Relaxed structures from a DFT study of these cases:
- tetraisopropoxohafnium adsorbed on a full inhibitor layer of butanethiol (bound by BuSH → C4H9* + S* + ½ H2; 2.7 per nm²) on bare W(110)
- the reaction [S]* + Hf(OiPr)4 → OiPr* + [S]Hf(OiPr)3* (Hf(OiPr)4 = tetraisopropoxohafnium) at a full inhibitor layer of butanethiol (bound by BuSH → C4H9* + S* + ½ H2; 2.7 per nm²) on bare W(110)
- the reaction Hf(OiPr)4 → Hf(OiPr)3* + OiPr* (Hf(OiPr)4 = tetraisopropoxohafnium) at a full inhibitor layer of butanethiol (bound by BuSH → C4H9* + S* + ½ H2; 2.7 per nm²) on bare W(110)
- the reaction Hf(OiPr)4 → C12H27HfO4* + H* (by C-H scission; Hf(OiPr)4 = tetraisopropoxohafnium) at a full inhibitor layer of butanethiol (bound by BuSH → C4H9* + S* + ½ H2; 2.7 per nm²) on bare W(110)
- tetraisopropoxohafnium adsorbed on a full inhibitor layer of butanethiol (bound by BuSH → C4H9* + S* + ½ H2; 2.7 per nm²), less one molecule per cell, on bare W(110)
- the reaction Hf(OiPr)4 → Hf(OiPr)3* + OiPr* (Hf(OiPr)4 = tetraisopropoxohafnium) at a full inhibitor layer of butanethiol (bound by BuSH → C4H9* + S* + ½ H2; 2.7 per nm²), less one molecule per cell, on bare W(110)
- the reaction Hf(OiPr)4 → C12H27HfO4* + H* (by C-H scission; Hf(OiPr)4 = tetraisopropoxohafnium) at a full inhibitor layer of butanethiol (bound by BuSH → C4H9* + S* + ½ H2; 2.7 per nm²), less one molecule per cell, on bare W(110)
- the reaction [S]* + Hf(OiPr)4 → OiPr* + [S]Hf(OiPr)3 (Hf(OiPr)4 = tetraisopropoxohafnium) at a full inhibitor layer of butanethiol (bound by BuSH → C4H9* + S* + ½ H2; 2.7 per nm²), less one molecule per cell, on bare W(110)

They can include metastable forms and reference structures, such as a clean host or a free molecule. Learned potentials proposed many of the starting structures, and made any amorphous part.

A slab (C24H55HfO4S3W84), relaxed in r2SCAN+rVV10 with the first 42 atoms held:
171
Lattice="12.9382 0 0 -5.9863 11.47 0 0 0 30" pbc="T T F"
W 3.862 0.273 6
W 11.586 0.819 6
W 6.373 1.365 6
W 1.159 1.912 6
W 8.883 2.458 6
W 3.669 3.004 6
W -1.545 3.55 6
W 6.179 4.096 6
W 0.965 4.643 6
W 8.69 5.189 6
W 3.476 5.735 6
W -1.738 6.281 6
W 5.986 6.827 6
W 0.772 7.374 6
W 8.497 7.92 6
W 3.283 8.466 6
W -1.931 9.012 6
W 5.793 9.558 6
W 0.579 10.104 6
W -4.635 10.651 6
W 3.09 11.197 6
W 0 0 8.235
W 7.724 0.546 8.235
W 2.51 1.092 8.235
W 10.235 1.639 8.235
W 5.021 2.185 8.235
W -0.193 2.731 8.235
W 7.531 3.277 8.235
W 2.317 3.823 8.235
W 10.042 4.37 8.235
W 4.828 4.916 8.235
W -0.386 5.462 8.235
W 7.338 6.008 8.235
W 2.124 6.554 8.235
W -3.09 7.101 8.235
W 4.635 7.647 8.235
W -0.579 8.193 8.235
W 7.145 8.739 8.235
W 1.931 9.285 8.235
W -3.283 9.832 8.235
W 4.441 10.378 8.235
W -0.772 10.924 8.235
W -1.542 3.539 10.421
W 0.97 4.638 10.446
W 3.878 0.273 10.472
W 11.601 0.819 10.475
W 6.378 1.374 10.478
W 1.174 1.909 10.474
W 8.888 2.463 10.476
W 3.681 3.025 10.504
W 6.165 4.094 10.506
W 8.68 5.202 10.481
W 3.47 5.738 10.491
W -1.749 6.276 10.491
W 5.964 6.815 10.456
W 0.773 7.37 10.473
W 8.484 7.928 10.473
W 3.284 8.465 10.454
W -1.948 9.004 10.475
W 5.802 9.559 10.47
W 0.576 10.122 10.453
W -4.631 10.661 10.489
W 3.107 11.207 10.463
W 2.546 1.108 12.631
W -0.222 2.779 12.618
W 7.542 3.257 12.639
W 10.107 4.284 12.616
W -0.389 5.464 12.642
W 7.315 6.036 12.636
W 4.633 7.683 12.618
W -0.582 8.22 12.62
W 7.137 8.695 12.636
W 1.987 9.28 12.61
W 4.444 10.43 12.617
W -0.756 10.918 12.644
W 7.691 0.56 12.671
W 10.248 1.61 12.723
W 2.322 3.886 12.672
W 2.104 6.555 12.697
W -3.102 7.093 12.702
W -3.292 9.833 12.72
W -5.943 11.466 12.669
W 5.057 2.219 12.754
W 4.798 4.914 12.887
H 0.364 9.391 13.677
S 8.53 4.764 14.346
C 2.935 7.925 14.291
S 1.346 2.355 14.413
S -1.403 6.798 14.407
C -4.942 9.914 14.409
C 10.873 0.176 14.53
H 2.623 9.019 14.491
C 6.58 0.137 14.593
H 10 2.261 14.611
H 4.021 7.986 14.605
H -2.676 9.698 14.621
H 1.451 6.342 14.741
H -5.467 10.834 14.747
H -0.413 11.07 14.689
H 7.336 9.067 14.759
H 4.447 10.66 14.837
H 11.897 0.184 14.925
O 5.247 2.11 14.856
O 4.845 4.916 15.009
C 10.131 1.306 15.24
C -3.644 9.881 15.22
H 1.222 10.906 15.156
H 7.226 2.052 15.334
C 2.153 7.066 15.269
C 6.348 1.392 15.426
H 6.561 5.979 15.352
H 9.11 0.996 15.472
Hf 3.546 3.214 15.474
H 0.643 8.548 15.585
H -3.452 10.867 15.649
H 2.829 6.403 15.8
H -3.747 7.817 15.809
C 5.758 5.539 15.949
H -1.076 2.1 16.234
H 4.796 7.485 16.156
C 1.285 7.914 16.202
H 6.823 3.699 16.329
C -3.62 8.792 16.29
C 10.832 1.831 16.493
H -1.466 8.709 16.451
H 0.201 4.87 16.611
H 2.763 9.467 16.615
O 3.299 1.653 16.705
H 10.34 2.756 16.81
O 2.753 4.342 16.846
C 5.131 6.652 16.769
H 0.608 7.267 16.764
H 0.865 0.638 16.866
C 6.155 1.027 16.887
C 6.328 4.492 16.882
H -4.489 8.94 16.942
H 5.361 0.289 16.995
C -2.334 8.826 17.103
H 7.094 0.598 17.249
C 2.098 8.785 17.155
H 5.323 11.354 17.338
H 4.301 6.284 17.373
H 5.897 7.041 17.445
H 5.908 1.884 17.509
H 5.532 4.069 17.507
C 10.797 0.808 17.62
C 0.515 4.687 17.642
H 7.063 4.946 17.551
H 2.115 6.09 17.645
H -2.229 9.776 17.633
H -4.104 10.943 17.74
C 1.458 0.476 17.769
C 1.992 5.015 17.816
H -2.307 8.019 17.838
H 2.721 8.188 17.825
H 1.434 9.398 17.768
H 9.766 0.552 17.879
C 2.544 1.536 17.89
H 0.321 3.635 17.871
H 2.037 2.486 18.071
H -0.099 5.301 18.306
H 11.282 1.194 18.518
H 0.788 0.531 18.63
H 3.981 0.307 18.947
C 3.451 1.253 19.08
H 4.192 2.047 19.198
C 2.496 4.761 19.233
H 3.573 4.929 19.287
H 2.289 3.747 19.573
H 2.009 5.456 19.922
H 2.867 1.19 20.002

A slab (C12H27S3W84), relaxed in r2SCAN+rVV10 with the first 42 atoms held:
126
Lattice="12.9382 0 0 -5.9863 11.47 0 0 0 25" pbc="T T F"
W 3.862 0.273 6
W 11.586 0.819 6
W 6.373 1.365 6
W 1.159 1.912 6
W 8.883 2.458 6
W 3.669 3.004 6
W -1.545 3.55 6
W 6.179 4.096 6
W 0.965 4.643 6
W 8.69 5.189 6
W 3.476 5.735 6
W -1.738 6.281 6
W 5.986 6.827 6
W 0.772 7.374 6
W 8.497 7.92 6
W 3.283 8.466 6
W -1.931 9.012 6
W 5.793 9.558 6
W 0.579 10.104 6
W -4.635 10.651 6
W 3.09 11.197 6
W 0 0 8.235
W 7.724 0.546 8.235
W 2.51 1.092 8.235
W 10.235 1.639 8.235
W 5.021 2.185 8.235
W -0.193 2.731 8.235
W 7.531 3.277 8.235
W 2.317 3.823 8.235
W 10.042 4.37 8.235
W 4.828 4.916 8.235
W -0.386 5.462 8.235
W 7.338 6.008 8.235
W 2.124 6.554 8.235
W -3.09 7.101 8.235
W 4.635 7.647 8.235
W -0.579 8.193 8.235
W 7.145 8.739 8.235
W 1.931 9.285 8.235
W -3.283 9.832 8.235
W 4.441 10.378 8.235
W -0.772 10.924 8.235
W -1.546 3.543 10.433
W 5.976 6.842 10.434
W 3.872 0.248 10.453
W 11.596 0.823 10.478
W 6.381 1.373 10.468
W 1.169 1.909 10.476
W 8.884 2.475 10.48
W 3.675 2.994 10.472
W 6.179 4.109 10.483
W 0.973 4.635 10.465
W 8.684 5.202 10.488
W 3.474 5.738 10.483
W -1.745 6.278 10.501
W 0.775 7.368 10.492
W 8.486 7.929 10.479
W 3.275 8.466 10.474
W -1.942 8.994 10.481
W 5.794 9.566 10.479
W 0.579 10.105 10.461
W -4.634 10.659 10.493
W 3.095 11.207 10.48
W 7.706 0.547 12.613
W 2.575 1.098 12.64
W 5.048 2.204 12.62
W -0.232 2.783 12.637
W 10.075 4.297 12.646
W 4.814 4.883 12.619
W 4.642 7.674 12.647
W 7.137 8.705 12.639
W 4.434 10.424 12.631
W -0.781 10.93 12.595
W 0.051 0.01 12.677
W 10.251 1.638 12.724
W 7.51 3.257 12.676
W 2.349 3.847 12.657
W -0.405 5.462 12.654
W 7.295 6.046 12.659
W 2.134 6.557 12.717
W -3.117 7.102 12.707
W -0.567 8.248 12.66
W 1.94 9.294 12.663
W -3.299 9.828 12.734
S 1.401 2.315 14.378
S 8.462 4.799 14.385
S -1.398 6.837 14.416
C 2.97 7.824 14.381
C -4.971 9.932 14.42
C 10.85 0.205 14.513
H 9.894 2.253 14.605
H 1.652 6.039 14.665
H 4.063 7.932 14.667
H 2.552 8.842 14.663
H -2.699 9.831 14.666
H -5.529 10.842 14.736
H 7.326 9.082 14.785
H 4.424 10.677 14.797
H 11.87 0.213 14.912
C 10.098 1.315 15.24
C 2.319 6.767 15.263
C -3.683 9.961 15.251
H 9.092 0.98 15.509
H 3.086 6.106 15.674
H -3.554 10.962 15.674
H -3.722 7.909 15.879
H 0.719 8.041 15.889
H -1.115 2.254 16.094
C -3.624 8.896 16.341
C 10.852 1.885 16.441
C 1.424 7.345 16.354
H -1.466 8.882 16.505
H 10.304 2.754 16.816
H 0.825 6.543 16.795
H 2.817 8.881 17.01
H -4.495 9.032 16.992
C -2.34 8.986 17.152
H 5.617 11.464 17.21
C 2.237 8.054 17.429
C 11.029 0.859 17.552
H -2.266 9.949 17.664
H 10.062 0.494 17.908
H 2.936 7.369 17.913
H -2.293 8.197 17.904
H 1.584 8.468 18.199
H 11.559 1.291 18.401
